Crystal record: Ca9In4 (I4/m)

The starting structure is a guess, made by putting other elements into another crystal's structure, and relaxing or resizing it with learned potentials.

Method
Structure relaxed by r2SCAN in our DFT code. Also run on that structure: the hybrid HSE06 (our DFT code). Relaxed separately: PBEsol (our DFT code) and the machine-learned potential PET-OMat-S.

Computing times, on virtual CPUs of a shared Intel Xeon server
Method | k-points | One run
r2SCAN (our DFT code) | 7×7×7 | 92 s on 4 CPUs
PBEsol (our DFT code) | 7×7×7 | 1.9 min on 2 CPUs
MS-B86bl (VASP) | 7×7×7 | not given
r2SCAN (our DFT code, second run) | 7×7×7 | 1.9 min on 2 CPUs
HSE06 (our DFT code) | 7×7×7 | 3.3 min on 16 CPUs
PET-OMat-S | n/a | under 1 s on 1 CPU
One run is the wall time to compute the 13-atom cell from scratch, at fixed geometry with those k-points, plus any analysis of its bands, orbitals and charges, which differs between methods.

HSE06 tends to make a metal's bands too wide and its moments too large, so a GGA is often nearer to measurement. The density of states is a broadened average over interpolated bands, and can be 20% or more from the value at the Fermi level itself.

Structure
The crystal is tetragonal (I4/m). Its primitive cell in POSCAR format:
Ca9In4
1.0
-6.3131 6.3131 2.6961
6.3131 -6.3131 2.6961
6.3131 6.3131 -2.6961
Ca In
9 4
Direct
0 0 0
0.1132 0.3829 0.4961
0.8868 0.6171 0.5039
0.6171 0.1132 0.7303
0.3829 0.8868 0.2697
0.3117 0.6053 0.917
0.6883 0.3947 0.083
0.3947 0.3117 0.7064
0.6053 0.6883 0.2936
0.0957 0.7621 0.8578
0.9043 0.2379 0.1422
0.2379 0.0957 0.3335
0.7621 0.9043 0.6665

Stability
At 0 K, PBEsol finds no imaginary vibration at the zone centre.

Properties
Property | Method and value
Formation energy (eV/atom) | r2SCAN gives −0.422, PBEsol gives −0.361, PET-OMat-S gives −0.340
Volume per atom (Å³) | r2SCAN gives 33.06, PBEsol gives 31.77, PET-OMat-S gives 33.34
Bulk modulus (GPa) | PBEsol gives 29, PET-OMat-S gives 26
Density of states within 0.4 eV of E_F (states/eV per atom) | r2SCAN gives 0.76, HSE06 gives 0.63, PBEsol gives 0.84
Shear modulus (GPa) | PBEsol gives 12, PET-OMat-S gives 10
Debye temperature from elasticity (K) | PBEsol gives 199, PET-OMat-S gives 183

It has no band gap in r2SCAN, and the states at the Fermi level are mainly In p and Ca d. It has none in HSE06 either.